Relaxed structures from a DFT study of a Si dangling bond (backed by three Si, a centre of the Pb family) near the interface of SiO2 on Si0.75Ge0.25(110) strained to Si

They can include metastable forms and reference structures, such as a clean host or a free molecule. Learned potentials proposed many of the starting structures, and made any amorphous part.

A periodic cell (Ge48H11O146Si256, net moment 1 μB), relaxed in HSE06:
461
Lattice="10.8886 11.5491 0 -10.8886 11.5491 0 -0.1192 0.8476 31.2664" pbc="T T T"
Si 1.511 4.098 0.555
Si -2.923 6.085 0.641
Si -9.389 11.873 0.642
Si 1.499 11.873 0.643
Si 1.511 15.647 0.555
Si -2.923 17.634 0.641
Si 2.863 6.042 0.684
Si 1.467 7.905 0.666
Si -8.159 9.884 0.727
Si 2.729 9.884 0.728
Si -2.953 13.719 0.655
Si 7.936 13.72 0.655
Si 2.863 17.591 0.684
Si 1.467 19.454 0.666
Si -2.825 9.943 0.812
Si 8.064 9.943 0.812
Si -7.986 13.756 0.79
Si 2.902 13.756 0.791
Si -4.18 8.039 0.851
Si 6.709 8.039 0.852
Si -4.259 11.776 0.868
Si 6.629 11.777 0.869
Si -4.202 15.691 0.853
Si 6.686 15.691 0.853
Si 0.001 0.308 2.517
Si -1.391 2.208 2.47
Si 0.018 4.127 2.461
Si -1.395 6.028 2.472
Si 0.001 11.857 2.518
Si -1.391 13.757 2.471
Si 0.018 15.676 2.462
Si -1.395 17.577 2.472
Ge 0.014 7.956 2.58
Si -1.35 9.93 2.621
Ge 0.014 19.505 2.58
Si -1.35 21.479 2.621
Si 4.027 6.05 2.718
Si -6.899 9.909 2.711
Si 3.99 9.909 2.711
Si 4.027 17.599 2.718
Ge -5.496 7.998 2.804
Ge 5.393 7.998 2.804
Si -5.543 11.801 2.796
Si 5.345 11.801 2.796
Si -6.839 13.734 2.799
Si 4.049 13.734 2.801
Ge -5.484 15.678 2.825
Ge 5.404 15.678 2.825
Si 1.283 4.166 4.491
Si -2.687 6.048 4.498
Si -9.655 11.822 4.548
Si 1.234 11.822 4.55
Si -2.729 13.747 4.472
Si 8.16 13.747 4.471
Si 1.283 15.715 4.492
Si -2.687 17.597 4.499
Si 2.667 6.051 4.607
Si 1.299 7.946 4.618
Ge -8.246 9.906 4.649
Ge -2.703 9.909 4.604
Ge 2.643 9.906 4.649
Ge 8.185 9.909 4.604
Si -4.103 11.843 4.623
Si 6.786 11.843 4.623
Ge -8.281 13.753 4.65
Si 2.667 17.6 4.607
Si 1.299 19.495 4.618
Si -4.062 7.948 4.678
Si 6.826 7.948 4.678
Ge 2.608 13.753 4.652
Si -4.028 15.684 4.671
Si 6.86 15.684 4.67
Si -0.04 0.245 6.513
Ge -1.424 2.17 6.482
Ge -0.022 4.154 6.495
Si 4.081 6.046 6.504
Si -1.392 6.093 6.466
Si -0.04 11.794 6.514
Ge -1.424 13.719 6.483
Ge -0.022 15.703 6.496
Si -1.392 17.642 6.466
Si 4.081 17.595 6.504
Si -5.455 7.974 6.573
Si -0.028 7.982 6.553
Si 5.434 7.974 6.573
Si -6.803 9.902 6.569
Si -1.377 9.891 6.582
Si 4.085 9.902 6.569
Si -5.429 11.81 6.564
Si 5.459 11.81 6.563
Ge -6.812 13.76 6.591
Ge 4.077 13.76 6.594
Si -5.419 15.698 6.559
Si 5.469 15.698 6.559
Si -0.028 19.531 6.553
Si -1.377 21.44 6.582
Ge -2.767 6.066 8.421
Ge -2.767 17.615 8.421
Si 1.335 4.11 8.478
Ge 2.716 6.055 8.471
Si -4.142 8.011 8.525
Si 1.337 8.002 8.475
Si 6.746 8.011 8.525
Si -8.149 9.876 8.502
Si -2.744 9.901 8.496
Si 2.739 9.876 8.502
Si 8.144 9.901 8.496
Ge -9.543 11.819 8.47
Si -4.097 11.818 8.49
Ge 1.345 11.819 8.472
Si 6.792 11.818 8.49
Si -2.765 13.741 8.469
Si 8.124 13.741 8.468
Si -8.187 13.773 8.528
Si 2.701 13.773 8.533
Si -4.115 15.654 8.494
Si 1.334 15.659 8.48
Si 6.774 15.654 8.493
Ge 2.716 17.604 8.472
Si 1.337 19.55 8.475
Si -1.4 2.19 10.389
Si -0.012 4.087 10.404
Ge -1.343 6.066 10.394
Si 4.078 6.09 10.426
Si 0.018 8.025 10.428
Si -1.377 9.903 10.41
Ge -5.485 11.816 10.443
Si -0.037 11.822 10.436
Ge 5.404 11.816 10.443
Si -1.401 13.739 10.392
Si -0.012 15.635 10.407
Ge -1.343 17.615 10.394
Si 4.078 17.639 10.427
Si 0.018 19.574 10.428
Si -1.377 21.452 10.409
Si -0.037 23.371 10.434
Si -5.459 7.989 10.478
Si 5.429 7.99 10.478
Si -6.854 9.863 10.468
Si 4.034 9.863 10.469
Si -6.878 13.753 10.458
Si 4.009 13.753 10.465
Ge -5.473 15.676 10.457
Ge 5.415 15.675 10.457
Si 1.319 4.103 12.343
Ge 2.676 6.069 12.347
Si -9.543 11.806 12.349
Si -2.758 13.744 12.317
Si 8.133 13.744 12.314
Si 1.319 15.651 12.347
Ge 2.675 17.617 12.348
Ge -2.752 6.057 12.379
Si -4.144 7.995 12.432
Si 1.309 8.025 12.401
Si 6.745 7.996 12.432
Si -8.18 9.903 12.414
Ge -2.727 9.903 12.383
Si 2.707 9.903 12.414
Ge 8.163 9.903 12.383
Si -4.115 11.839 12.401
Si 1.344 11.807 12.353
Si 6.776 11.839 12.398
Si -8.213 13.738 12.381
Si 2.676 13.737 12.39
Si -4.107 15.645 12.411
Si 6.784 15.645 12.407
Ge -2.753 17.605 12.38
Si 1.309 19.575 12.4
Ge -1.363 2.219 14.242
Ge -1.367 13.768 14.246
Si 0.012 4.156 14.287
Si -1.354 6.066 14.3
Ge 4.102 6.07 14.326
Si -0.024 7.982 14.346
Si -5.473 11.829 14.321
Ge 0.017 11.782 14.342
Si 5.419 11.828 14.317
Si -6.836 13.722 14.285
Si 4.057 13.722 14.294
Si -5.468 15.621 14.324
Si 5.425 15.622 14.32
Si 0.01 15.705 14.291
Si -1.353 17.617 14.298
Ge 4.102 17.617 14.326
Si -0.024 19.533 14.346
Ge 0.02 23.331 14.339
Si -5.461 8.037 14.39
Si 5.428 8.039 14.39
Si -6.856 9.921 14.383
Si -1.401 9.864 14.369
Si 4.033 9.923 14.382
Si -1.4 21.415 14.37
Si 1.462 4.103 16.142
Si 1.461 15.65 16.145
Ge -2.808 6.058 16.188
Si -4.131 11.826 16.246
Si 6.76 11.828 16.243
Si -8.11 13.721 16.247
Si 2.781 13.721 16.25
Si 6.745 15.639 16.249
Ge -2.809 17.61 16.184
Si 2.73 6.039 16.261
Si -2.81 9.907 16.251
Si 8.08 9.91 16.254
Si -9.529 11.851 16.325
Si 1.36 11.852 16.326
Ge -2.689 13.744 16.267
Ge 8.205 13.745 16.261
Si -4.145 15.642 16.251
Si 2.731 17.586 16.261
Si -4.198 8.02 16.386
Ge 1.304 7.975 16.358
Si 6.692 8.023 16.385
Si -8.179 9.925 16.366
Si 2.711 9.926 16.366
Ge 1.305 19.522 16.357
Si -1.366 5.938 18.044
Si -1.37 17.489 18.042
Si 0.198 4.197 18.061
Si -6.731 13.733 18.137
Si 0.194 15.749 18.062
Si -1.213 2.33 18.167
Si 4.037 5.989 18.198
Si -0.232 7.979 18.243
Si -1.48 9.978 18.161
Si -5.44 11.789 18.205
Si -0.029 11.816 18.248
Si 5.455 11.796 18.199
Si 4.122 13.73 18.195
Si -1.214 13.879 18.171
Si -5.44 15.663 18.223
Si 5.453 15.654 18.215
Si 4.043 17.531 18.197
Si -0.232 19.527 18.242
Si -1.476 21.528 18.163
Si -0.026 23.367 18.248
Si -5.605 7.945 18.363
Si 5.285 7.949 18.363
Si -6.895 9.973 18.372
Si 4 9.979 18.369
O -2.281 5.498 19.347
O -2.285 17.047 19.344
H 3.201 13.722 19.369
O -2.244 14.301 19.385
O 8.646 14.301 19.382
O 1.057 4.337 19.475
O -4.463 11.73 19.527
O 6.432 11.73 19.522
O 1.046 15.895 19.48
O 3.114 5.977 19.557
O -2.359 10.128 19.55
O 8.535 10.127 19.553
O -10.027 11.598 19.614
O 0.855 11.587 19.616
O -4.493 15.646 19.574
O 6.399 15.647 19.57
O 3.121 17.511 19.556
O -7.767 10.277 19.748
O 3.128 10.29 19.744
O -4.8 7.684 19.796
O 6.089 7.685 19.796
Si -2.916 4.124 19.924
Si -2.918 15.674 19.925
Si 1.918 5.337 20.42
Si 1.918 16.887 20.422
Si 0.286 7.928 20.519
Si -3.465 10.87 20.456
Si 7.426 10.87 20.455
Si 0.284 19.479 20.519
Si -9.118 10.659 20.571
Si 1.775 10.656 20.57
O 1.02 6.551 20.987
O 1.09 9.256 20.981
O 1.033 18.111 20.988
O 1.072 20.815 20.982
H -1.028 7.964 21.186
H -1.031 19.501 21.183
Si -4.775 8.198 21.324
Si 6.115 8.2 21.323
O -4.232 9.72 21.293
O 6.657 9.721 21.291
O -2.621 4.13 21.485
O -2.814 11.905 21.509
O 8.075 11.906 21.509
O -2.622 15.683 21.485
O 2.501 4.519 21.671
O 2.496 16.066 21.673
O -8.933 11.468 21.946
O 1.955 11.467 21.945
O -6.25 8.229 22.004
O 4.64 8.23 22.003
O -3.894 7.226 22.293
O -3.893 18.776 22.293
O -7.81 13.657 22.578
O 3.078 13.656 22.58
O -5.941 15.52 22.573
O 4.945 15.52 22.572
Si -7.536 15.239 22.735
Si 3.35 15.238 22.736
Si -2.17 4.601 22.939
Si -2.17 16.151 22.94
O -1.707 6.159 23.01
Si -3.191 12.382 23.006
Si 7.698 12.383 23.006
O -4.28 13.563 23.018
O 6.608 13.563 23.017
O -1.706 17.708 23.012
Si -8.815 12.532 23.153
Si 2.073 12.53 23.153
O -0.936 3.714 23.451
Si -2.784 7.276 23.489
O -0.936 15.262 23.45
Si -2.783 18.826 23.489
O 0.698 1.689 23.635
Si -6.433 8.347 23.608
Si 4.457 8.347 23.608
O 0.697 13.236 23.635
Si -4.809 14.965 23.601
Si 6.079 14.965 23.6
O -2.462 8.867 23.662
O -2.461 20.417 23.663
O -3.531 4.385 23.811
O -3.872 11.159 23.775
O 7.018 11.159 23.775
O -1.859 12.817 23.779
O 9.03 12.819 23.779
O -3.529 15.933 23.813
O -7.661 9.304 23.979
O 3.229 9.303 23.978
Si -0.685 2.289 24.18
O 4.108 6.88 24.216
O -5.052 8.915 24.249
O 5.837 8.915 24.249
Si -0.686 13.838 24.18
O 4.107 18.429 24.216
O 2.937 4.056 24.265
O 2.935 15.605 24.266
Si -3.651 9.713 24.41
Si 7.238 9.713 24.41
O -8.209 11.788 24.461
O 2.679 11.787 24.46
H 0.4 9.196 24.829
O 0.805 10.062 24.835
H 0.4 20.748 24.83
O 0.805 21.614 24.835
Si -8.489 10.276 24.972
Si 2.4 10.274 24.972
O -5.549 14.827 25.043
O 5.339 14.827 25.042
O -3.048 6.853 25.051
O -3.048 18.402 25.051
Si -6.994 15.356 25.555
Si 3.895 15.356 25.555
Si 3.608 6.707 25.749
Si 3.607 18.256 25.75
O -0.773 2.541 25.785
O -0.773 14.09 25.785
O 2.007 6.965 25.865
O 2.006 18.514 25.865
O -3.285 9.938 25.965
O 7.603 9.938 25.965
O -0.592 7.154 26.14
O -0.593 18.703 26.141
O -1.818 4.887 26.342
O 4.004 5.241 26.301
Si -2.073 6.48 26.292
O -1.818 16.436 26.342
O 4.004 16.791 26.302
Si -2.074 18.03 26.292
O -8 10.033 26.502
O 2.888 10.031 26.502
H -4.219 12.266 26.478
H 6.669 12.267 26.479
O -7.63 14.246 26.522
O 3.26 14.246 26.523
O -6.516 7.848 26.584
O 4.374 7.847 26.584
Si 0.811 7.045 26.946
Si 0.81 18.594 26.946
Si -1.419 3.447 26.959
Si -4.108 10.901 26.99
Si 6.78 10.902 26.99
Si -1.419 14.997 26.959
O -5.561 10.27 27.196
O 5.328 10.27 27.196
Si -6.803 9.277 27.284
Si 4.086 9.276 27.284
O -2.75 7.041 27.643
O -2.745 14.361 27.647
O 8.143 14.361 27.647
O -2.751 18.59 27.643
O -9.495 12.865 27.819
O 1.394 12.865 27.819
O 0.891 5.781 27.917
O 1.008 8.322 27.898
O 0.89 17.331 27.918
O 1.009 19.872 27.898
Si -8.225 13.845 27.954
Si 2.664 13.846 27.955
O -0.394 3.603 28.203
O -0.394 15.152 28.203
O -3.387 10.903 28.434
O 7.502 10.903 28.434
O -1.002 12.041 28.574
O 9.887 12.041 28.574
O 2.187 3.645 28.717
O -1.195 9.446 28.736
O 2.187 15.194 28.718
O -1.195 20.995 28.736
Si 0.805 4.473 28.831
O -7.021 8.888 28.844
O 3.868 8.888 28.844
O -7.124 13.063 28.846
O 3.764 13.063 28.847
Si 0.805 16.022 28.832
O -3.496 4.964 28.944
O -3.495 16.513 28.945
Si -3.458 6.56 29.005
Si -10.33 12.132 28.985
Si 0.558 12.132 28.985
Si -3.419 14.917 29.012
Si 7.469 14.918 29.012
Si -3.458 18.109 29.006
O -4.965 7.149 29.093
Si 0.367 9.196 29.075
O 1.127 10.624 29.149
Si -1.945 10.831 29.104
Si 8.943 10.831 29.104
O -4.94 14.407 29.105
O 5.948 14.408 29.105
O -4.965 18.698 29.093
Si 0.367 20.746 29.076
O 1.126 22.173 29.149
Si -6.12 7.994 29.855
Si 4.769 7.994 29.855
Si -6.078 13.634 29.933
Si 4.811 13.634 29.934
O -2.573 6.993 30.304
O -2.57 14.48 30.333
O 8.319 14.48 30.332
O -2.573 18.542 30.304
O 0.562 4.859 30.382
O -10.21 12.881 30.415
O 0.679 12.881 30.416
O 0.562 16.407 30.383
O 0.493 8.525 30.536
O 0.492 20.074 30.536
O 3.781 6.993 30.66
O -2.047 10.922 30.707
O 8.841 10.922 30.707
O 3.781 18.542 30.66
O -5.37 12.475 30.804
O 5.519 12.475 30.805
O -5.374 9 30.871
O 5.515 9 30.871
H -7.328 10.753 30.86
H 3.561 10.753 30.861
O -6.893 14.611 30.928
O 3.995 14.611 30.93
H -5.299 16.579 31.006
H 5.59 16.579 31.005

A periodic cell (Ge48H11O146Si256, charge -1), relaxed in HSE06:
461
Lattice="10.8886 11.5491 0 -10.8886 11.5491 0 -0.1192 0.8476 31.2664" pbc="T T T"
Si 1.51 4.099 0.553
Si -2.922 6.086 0.639
Si -9.389 11.873 0.644
Si 1.499 11.873 0.644
Si 1.51 15.647 0.552
Si -2.923 17.634 0.64
Si 2.862 6.043 0.684
Si 1.466 7.906 0.667
Si -8.159 9.885 0.729
Si 2.729 9.885 0.729
Si -2.952 13.72 0.655
Si 7.937 13.72 0.655
Si 2.862 17.591 0.684
Si 1.467 19.454 0.667
Si -2.825 9.945 0.811
Si 8.064 9.944 0.812
Si -7.986 13.757 0.79
Si 2.902 13.757 0.791
Si -4.18 8.04 0.851
Si 6.708 8.04 0.851
Si -4.26 11.777 0.869
Si 6.629 11.777 0.869
Si -4.202 15.691 0.853
Si 6.687 15.692 0.852
Si 0.002 0.308 2.519
Si -1.39 2.209 2.472
Si 0.019 4.128 2.462
Si -1.395 6.028 2.471
Si 0.001 11.857 2.518
Si -1.391 13.758 2.471
Si 0.018 15.677 2.461
Si -1.395 17.578 2.472
Ge 0.014 7.956 2.581
Si -1.351 9.93 2.621
Ge 0.014 19.505 2.581
Si -1.35 21.479 2.621
Si 4.026 6.05 2.719
Si -6.899 9.909 2.713
Si 3.99 9.909 2.712
Si 4.026 17.599 2.719
Ge -5.495 7.998 2.805
Ge 5.394 7.998 2.805
Si -5.543 11.802 2.797
Si 5.346 11.802 2.796
Si -6.84 13.734 2.801
Si 4.049 13.735 2.801
Ge -5.484 15.678 2.826
Ge 5.406 15.679 2.826
Si 1.283 4.166 4.494
Si -2.686 6.048 4.5
Si -2.728 13.747 4.473
Si 8.161 13.747 4.473
Si 1.283 15.715 4.492
Si -2.686 17.597 4.5
Si 2.667 6.051 4.608
Si 1.299 7.946 4.62
Ge -2.703 9.909 4.606
Ge 8.186 9.909 4.606
Si -9.654 11.822 4.552
Si -4.104 11.844 4.626
Si 1.234 11.822 4.55
Si 6.786 11.843 4.625
Si 2.667 17.6 4.608
Si 1.299 19.496 4.62
Si -4.062 7.948 4.68
Si 6.827 7.948 4.68
Ge -8.244 9.906 4.651
Ge 2.644 9.906 4.651
Ge -8.279 13.753 4.654
Ge 2.609 13.753 4.653
Si -4.029 15.684 4.672
Si 6.861 15.684 4.672
Si -0.037 0.245 6.517
Ge -1.423 2.17 6.486
Ge -0.02 4.154 6.5
Si 4.081 6.046 6.507
Si -1.392 6.092 6.469
Si -0.038 11.794 6.515
Ge -1.424 13.719 6.485
Ge -0.021 15.703 6.498
Si -1.392 17.642 6.469
Si 4.081 17.595 6.506
Si -5.454 7.974 6.576
Si -0.027 7.982 6.556
Si 5.435 7.974 6.576
Si -6.803 9.902 6.573
Si -1.377 9.891 6.585
Si 4.086 9.901 6.572
Si -5.428 11.81 6.568
Si 5.461 11.809 6.566
Ge -6.812 13.759 6.597
Ge 4.078 13.759 6.596
Si -5.418 15.697 6.563
Si 5.471 15.698 6.562
Si -0.027 19.531 6.556
Si -1.376 21.44 6.585
Ge -2.765 6.066 8.426
Ge -2.766 17.614 8.426
Si 1.336 4.109 8.485
Ge 2.718 6.054 8.477
Si -4.141 8.011 8.528
Si 1.338 8 8.479
Si 6.747 8.01 8.528
Si -8.148 9.876 8.507
Si -2.744 9.901 8.499
Si 2.74 9.875 8.505
Si 8.146 9.9 8.5
Ge -9.542 11.819 8.477
Si -4.098 11.818 8.496
Ge 1.346 11.818 8.475
Si 6.792 11.817 8.493
Si -2.765 13.741 8.472
Si 8.125 13.741 8.472
Si -8.185 13.773 8.538
Si 2.702 13.773 8.535
Si -4.116 15.653 8.498
Si 1.335 15.659 8.482
Si 6.774 15.654 8.496
Ge 2.717 17.604 8.475
Si 1.338 19.551 8.479
Si -1.399 2.189 10.393
Si -0.009 4.085 10.414
Ge -1.341 6.064 10.4
Si 4.078 6.088 10.434
Si 0.019 8.025 10.433
Si -1.377 9.902 10.414
Si -0.037 11.821 10.437
Ge 5.405 11.815 10.447
Si -1.401 13.738 10.394
Si -0.012 15.635 10.409
Ge -1.343 17.615 10.4
Si 4.079 17.639 10.431
Si 0.02 19.574 10.433
Si -1.376 21.453 10.414
Si -0.034 23.371 10.443
Si -5.457 7.989 10.482
Si 5.431 7.988 10.482
Si -6.853 9.863 10.474
Si 4.035 9.861 10.472
Ge -5.484 11.817 10.451
Si -6.882 13.752 10.473
Si 4.011 13.752 10.467
Ge -5.473 15.673 10.464
Ge 5.417 15.676 10.461
Si -2.757 13.743 12.319
Si 8.137 13.743 12.321
Si 1.319 15.652 12.348
Si 1.322 4.098 12.355
Ge -2.748 6.055 12.388
Ge 2.678 6.065 12.357
Si -4.142 7.995 12.437
Si 1.309 8.021 12.406
Si 6.746 7.995 12.437
Si -8.179 9.906 12.42
Ge -2.728 9.905 12.387
Si 2.707 9.9 12.416
Ge 8.166 9.902 12.391
Si -9.542 11.81 12.36
Si -4.117 11.84 12.411
Si 1.345 11.804 12.354
Si 6.779 11.838 12.402
Si -8.205 13.736 12.406
Si 2.676 13.737 12.391
Si -4.109 15.643 12.418
Si 6.787 15.644 12.411
Ge -2.754 17.602 12.385
Ge 2.676 17.619 12.352
Si 1.31 19.577 12.406
Ge -1.354 2.217 14.246
Si 0.03 4.149 14.311
Si -1.344 6.058 14.308
Ge 4.102 6.057 14.336
Si -5.47 11.841 14.333
Ge 0.014 11.781 14.34
Si 5.419 11.825 14.319
Si -6.851 13.721 14.33
Si 4.058 13.721 14.294
Ge -1.37 13.767 14.252
Si -5.465 15.607 14.332
Si 5.424 15.622 14.321
Si 0.007 15.704 14.289
Si -1.357 17.616 14.307
Ge 4.104 17.621 14.329
Si -5.463 8.045 14.391
Si -0.027 7.982 14.351
Si 5.425 8.029 14.392
Si -6.855 9.932 14.389
Si -1.405 9.863 14.376
Si 4.034 9.917 14.383
Si -0.026 19.53 14.351
Si -1.392 21.42 14.377
Ge 0.037 23.335 14.362
Si 1.461 15.653 16.141
Si 1.497 4.063 16.157
Ge -2.813 6.064 16.185
Si 6.762 11.825 16.244
Si 2.777 13.72 16.247
Si 6.749 15.639 16.246
Ge -2.824 17.589 16.186
Si 2.728 6.025 16.272
Si -2.824 9.927 16.251
Si 8.075 9.902 16.251
Si -4.162 11.834 16.283
Si 1.36 11.848 16.322
Si -9.491 11.889 16.336
Ge -2.704 13.742 16.261
Ge 8.209 13.742 16.262
Si -4.172 15.629 16.279
Si 2.728 17.59 16.262
Si -4.198 8.028 16.384
Ge 1.306 7.965 16.359
Si 6.69 8.012 16.386
Si -8.179 9.935 16.373
Si 2.707 9.92 16.364
Si -8.013 13.723 16.365
Ge 1.307 19.53 16.359
Si -1.364 5.934 18.033
Si -1.38 17.487 18.041
Si 0.203 4.196 18.057
Si 0.188 15.749 18.055
Si -1.205 2.327 18.168
Si 4.059 5.928 18.194
Si -0.239 7.98 18.24
Si -1.489 9.982 18.157
Si -0.033 11.818 18.241
Si 5.449 11.787 18.194
Si -5.506 11.917 18.223
Si 4.124 13.729 18.188
Si -1.218 13.879 18.157
Si -5.503 15.527 18.223
Si 5.452 15.658 18.209
Si 4.047 17.543 18.194
Si -0.236 19.526 18.241
Si -1.473 21.533 18.153
Si -0.013 23.366 18.242
Si 5.271 7.916 18.357
Si -5.614 7.971 18.355
Si -6.878 10.019 18.365
Si 4 9.962 18.364
Si -6.985 13.732 18.5
O -2.278 5.493 19.339
O -2.295 17.038 19.339
H 3.203 13.723 19.363
O -2.229 14.295 19.388
O 8.646 14.295 19.381
O 1.001 4.37 19.501
O 3.118 5.948 19.547
O -2.375 10.142 19.541
O 8.537 10.134 19.546
O 6.422 11.725 19.523
O -4.481 11.759 19.521
O 1.05 15.892 19.47
O -10.063 11.567 19.633
O 0.861 11.603 19.608
O -4.502 15.609 19.553
O 6.399 15.645 19.565
O 3.125 17.51 19.555
O -7.778 10.259 19.741
O 3.124 10.283 19.739
O -4.806 7.691 19.789
O 6.086 7.682 19.793
Si -2.914 4.12 19.914
Si -2.938 15.66 19.908
Si 1.917 5.338 20.42
Si -3.489 10.892 20.434
Si 7.426 10.869 20.448
Si 1.917 16.886 20.412
Si 0.29 7.931 20.514
Si 0.287 19.479 20.517
Si -9.117 10.65 20.57
Si 1.771 10.663 20.559
O 1.053 6.579 20.996
O 1.07 9.274 20.977
O 1.028 18.104 20.983
O 1.081 20.803 21.003
H -1.023 7.953 21.185
H -1.029 19.499 21.183
Si -4.778 8.213 21.311
Si 6.114 8.198 21.315
O -4.244 9.735 21.282
O 6.665 9.716 21.29
O -2.627 4.129 21.48
O -2.823 11.909 21.503
O 8.069 11.906 21.506
O -2.644 15.682 21.475
O 2.481 4.523 21.684
O 2.492 16.064 21.668
O -8.931 11.459 21.95
O 1.958 11.471 21.938
O -6.249 8.232 22.003
O 4.64 8.236 22.001
O -3.895 7.24 22.284
O -3.902 18.775 22.294
O -7.81 13.654 22.598
O 3.079 13.657 22.586
O -5.949 15.526 22.575
O 4.941 15.524 22.57
Si -7.544 15.239 22.73
Si 3.346 15.241 22.731
Si -2.173 4.601 22.931
Si -2.182 16.148 22.923
O -1.712 6.159 23.005
Si -3.198 12.383 22.997
Si 7.692 12.383 23
O -4.287 13.563 23.022
O 6.598 13.561 23.016
O -1.713 17.705 23.006
Si -8.818 12.527 23.15
Si 2.069 12.531 23.147
O -0.939 3.716 23.449
O -0.946 15.26 23.436
Si -2.786 7.281 23.479
Si -2.787 18.823 23.483
O 0.691 1.681 23.633
Si -6.429 8.347 23.605
Si 4.458 8.349 23.604
O 0.693 13.238 23.628
Si -4.815 14.968 23.596
Si 6.076 14.967 23.594
O -2.46 8.87 23.662
O -2.463 20.414 23.66
O -3.532 4.383 23.807
O -3.875 11.161 23.774
O 7.017 11.159 23.774
O -1.865 12.814 23.774
O 9.02 12.824 23.778
O -3.534 15.934 23.809
O -7.659 9.299 23.983
O 3.228 9.303 23.978
Si -0.689 2.29 24.173
O 4.109 6.883 24.215
Si -0.694 13.838 24.167
O 4.111 18.43 24.216
O 2.933 4.062 24.265
O -5.051 8.915 24.252
O 5.835 8.917 24.252
O 2.933 15.611 24.263
Si -3.65 9.716 24.405
Si 7.238 9.712 24.405
O -8.22 11.786 24.467
O 2.667 11.787 24.46
H 0.425 20.719 24.736
H 0.419 9.174 24.754
O 0.804 10.044 24.845
O 0.805 21.589 24.848
O -3.05 6.854 25.044
Si -8.49 10.272 24.972
Si 2.398 10.273 24.969
O -5.55 14.832 25.044
O 5.338 14.831 25.039
O -3.05 18.403 25.048
Si -6.997 15.359 25.55
Si 3.892 15.359 25.55
Si 3.606 6.708 25.746
Si 3.607 18.258 25.746
O -0.775 2.542 25.781
O -0.777 14.093 25.775
O 2.004 6.97 25.861
O 2.005 18.516 25.86
O -3.285 9.94 25.963
O 7.605 9.937 25.961
O -0.596 7.151 26.139
O -0.595 18.7 26.139
O -1.825 4.887 26.34
O 4 5.244 26.302
Si -2.078 6.481 26.285
O -1.824 16.436 26.343
O 4 16.792 26.301
Si -2.077 18.03 26.288
O -7.998 10.036 26.504
O 2.891 10.037 26.5
H -4.228 12.266 26.475
H 6.669 12.265 26.476
O -7.629 14.25 26.522
O 3.259 14.247 26.518
O -6.518 7.846 26.587
O 4.37 7.847 26.585
Si 0.809 7.048 26.941
Si 0.809 18.596 26.941
Si -1.421 3.449 26.954
Si -4.109 10.902 26.987
Si 6.783 10.9 26.986
Si -1.42 14.996 26.953
O -5.558 10.265 27.202
O 5.331 10.268 27.197
Si -6.804 9.276 27.284
Si 4.086 9.277 27.282
O -2.755 7.042 27.638
O -2.743 14.359 27.647
O 8.144 14.36 27.648
O -2.753 18.591 27.64
O -9.494 12.866 27.82
O 1.396 12.865 27.818
O 0.894 5.783 27.914
O 1.006 8.323 27.898
O 0.894 17.331 27.913
O 1.009 19.87 27.899
Si -8.224 13.848 27.952
Si 2.666 13.847 27.951
O -0.394 3.607 28.198
O -0.391 15.151 28.195
O -3.385 10.909 28.43
O 7.504 10.903 28.43
O -0.999 12.044 28.574
O 9.888 12.042 28.574
O 2.186 3.645 28.718
O -1.196 9.448 28.736
O 2.188 15.194 28.714
O -1.194 20.995 28.736
Si 0.805 4.475 28.828
O -7.023 8.888 28.845
O 3.868 8.891 28.843
O -7.124 13.065 28.845
O 3.767 13.065 28.843
Si 0.806 16.022 28.826
O -3.494 4.965 28.943
O -3.495 16.513 28.943
Si -3.459 6.561 29.002
Si -10.329 12.132 28.985
Si 0.561 12.132 28.984
Si -3.417 14.918 29.011
Si 7.471 14.919 29.012
Si -3.459 18.109 29.003
O -4.966 7.148 29.093
Si 0.366 9.197 29.074
O 1.127 10.624 29.147
Si -1.945 10.835 29.102
Si 8.944 10.832 29.103
O -4.939 14.407 29.105
O 5.95 14.41 29.105
O -4.966 18.697 29.092
Si 0.368 20.745 29.074
O 1.128 22.173 29.147
Si -6.12 7.994 29.854
Si 4.768 7.995 29.853
Si -6.077 13.635 29.932
Si 4.812 13.635 29.932
O -2.574 6.995 30.301
O -2.568 14.481 30.332
O 8.32 14.481 30.333
O -2.574 18.543 30.302
O 0.562 4.861 30.379
O -10.209 12.88 30.416
O 0.682 12.881 30.414
O 0.563 16.407 30.378
O 0.492 8.527 30.535
O 0.494 20.076 30.535
O 3.78 6.995 30.659
O -2.049 10.926 30.705
O 8.839 10.924 30.705
O 3.781 18.542 30.661
O -5.37 12.475 30.804
O 5.519 12.476 30.803
O -5.373 9 30.869
O 5.516 9.001 30.869
H -7.328 10.754 30.861
H 3.56 10.753 30.861
O -6.893 14.612 30.928
O 3.994 14.611 30.927
H -5.298 16.579 31.005
H 5.591 16.578 31.005
